Relaxed point defects in Sc3MoN4 (P2/c)

Each is one defect in a periodic cell, named by the atoms that it adds and removes. Nearby atoms may have rearranged, and its site needn't be the most stable one. Unless it was free, the lattice is the bulk crystal's, which may come from another functional.

One interstitial O atom (Mo8N32OSc24), relaxed in r2SCAN with the lattice free:
65
Lattice="3.6995 -6.3274 5.1471 3.7025 6.2515 5.0512 -3.6182 -0.0788 10.2529" pbc="T T T"
N 0.48 -0.838 2.559
Mo 1.422 0.666 3.783
Sc 1.431 -2.4 3.855
N 2.325 -3.993 5.076
N 2.316 -0.847 5.09
N -0.41 0.743 5.098
N 2.312 2.302 5.073
O 2.968 5.166 5.086
Sc 3.223 0.707 6.331
Sc 3.246 -5.59 6.355
Sc 3.24 -2.415 6.38
Mo 0.484 -0.769 6.411
Sc 0.494 2.333 6.354
Sc 3.355 3.74 6.444
N -1.271 -0.884 7.618
N 4.114 -0.868 7.617
N 1.434 0.734 7.638
N 4.214 2.26 7.607
N 1.403 3.903 7.623
N 4.188 -4.021 7.666
N 1.416 -2.418 7.666
Mo 5.114 0.704 8.622
Mo -0.369 0.652 8.896
Sc 2.313 2.25 8.94
Sc 2.37 5.418 8.877
Sc 2.373 -4.023 8.955
Sc -0.364 -2.479 8.952
Sc 5.127 -2.399 8.973
Sc 2.341 -0.872 8.961
N 0.528 -4.053 10.22
N 0.511 -0.884 10.217
N 5.381 -0.561 10.175
N -2.197 0.709 10.225
N 3.225 0.706 10.208
N 0.495 2.253 10.196
N 3.292 3.857 10.167
N 3.247 -2.434 10.26
Sc 4.198 2.248 11.429
Sc 1.443 3.831 11.431
Sc 1.466 -5.588 11.487
Sc 1.422 -2.454 11.512
Sc 1.403 0.688 11.495
Sc -1.322 2.283 11.497
Mo -1.317 -0.821 11.556
Mo 4.032 -0.773 11.717
N 2.387 2.226 12.739
N 2.393 -4.058 12.794
N -0.404 -2.451 12.802
N 2.256 -0.923 12.827
N -0.389 0.699 12.786
N 5.146 0.692 12.753
N -0.38 3.849 12.752
Mo 3.324 0.565 13.92
Sc 0.758 5.382 13.918
Sc 0.556 2.227 14.043
Sc 0.559 -4.057 14.089
Sc 3.273 -2.465 14.088
Sc 0.534 -0.909 14.088
N 4.195 -0.897 15.321
N 1.48 0.645 15.323
N 1.561 3.795 15.296
N 1.47 -2.463 15.383
Sc 2.438 2.208 16.54
Mo 2.324 -0.81 16.753
N 3.382 0.653 17.867
